Relaxed structures: Ti2Cr2C3

In Ti2Cr2C3, every Ti atom was replaced by Al or Mo. Each began in the structure of Ti2Cr2C3, and the atoms and the lattice relaxed within its symmetry.

Ti2Cr2C3 (C2/m), relaxed in OFR2 (VASP):
{"group": "C2/m", "cell": {"a": 10.095, "b": 2.966, "c": 5.083, "beta": 107.71}, "sites": [["C", "2a", 0, 0, 0], ["C", "4i", 0.2422, 0, 0.7436], ["Cr", "4i", 0.1513, 0, 0.3412], ["Ti", "4i", 0.1152, 0.5, 0.8537]]}

Al2Cr2C3 (C2/m), relaxed in PBEsol (VASP):
{"group": "C2/m", "cell": {"a": 9.889, "b": 2.955, "c": 5.236, "beta": 110.4}, "sites": [["Al", "4i", 0.1106, 0.5, 0.8583], ["C", "2a", 0, 0, 0], ["C", "4i", 0.2169, 0, 0.7199], ["Cr", "4i", 0.1661, 0, 0.3179]]}

Al2Cr2C3 (C2/m), relaxed in OFR2 (VASP):
{"group": "C2/m", "cell": {"a": 9.918, "b": 2.97, "c": 5.271, "beta": 110.49}, "sites": [["Al", "4i", 0.1107, 0.5, 0.8604], ["C", "2a", 0, 0, 0], ["C", "4i", 0.2152, 0, 0.7197], ["Cr", "4i", 0.1669, 0, 0.3183]]}

Mo2Cr2C3 (C2/m), relaxed in PBEsol (VASP):
{"group": "C2/m", "cell": {"a": 10.006, "b": 2.994, "c": 5.032, "beta": 106.58}, "sites": [["C", "2a", 0, 0, 0], ["C", "4i", 0.2446, 0, 0.7403], ["Cr", "4i", 0.1511, 0, 0.3422], ["Mo", "4i", 0.1194, 0.5, 0.8563]]}

Mo2Cr2C3 (C2/m), relaxed in OFR2 (VASP):
{"group": "C2/m", "cell": {"a": 10.066, "b": 3.014, "c": 5.062, "beta": 106.87}, "sites": [["C", "2a", 0, 0, 0], ["C", "4i", 0.2437, 0, 0.7408], ["Cr", "4i", 0.1518, 0, 0.341], ["Mo", "4i", 0.1189, 0.5, 0.8549]]}

Mo2Cr2C3 (C2/m), held on the lattice of Ti2Cr2C3, relaxed in r2SCAN (VASP):
{"group": "C2/m", "cell": {"a": 10.121, "b": 2.979, "c": 5.095, "beta": 107.75}, "sites": [["C", "2a", 0, 0, 0], ["C", "4i", 0.2429, 0, 0.7411], ["Cr", "4i", 0.1525, 0, 0.3394], ["Mo", "4i", 0.1183, 0.5, 0.853]]}

Mo2Cr2C3 (C2/m), held on the lattice of Ti2Cr2C3, relaxed in PBEsol (VASP):
{"group": "C2/m", "cell": {"a": 10.046, "b": 2.946, "c": 5.055, "beta": 107.65}, "sites": [["C", "2a", 0, 0, 0], ["C", "4i", 0.2441, 0, 0.742], ["Cr", "4i", 0.1515, 0, 0.3408], ["Mo", "4i", 0.1175, 0.5, 0.8507]]}

Mo2Cr2C3 (C2/m), held on the lattice of Ti2Cr2C3, relaxed in OFR2 (VASP):
{"group": "C2/m", "cell": {"a": 10.094, "b": 2.967, "c": 5.082, "beta": 107.7}, "sites": [["C", "2a", 0, 0, 0], ["C", "4i", 0.2434, 0, 0.7428], ["Cr", "4i", 0.1519, 0, 0.3402], ["Mo", "4i", 0.1169, 0.5, 0.8491]]}
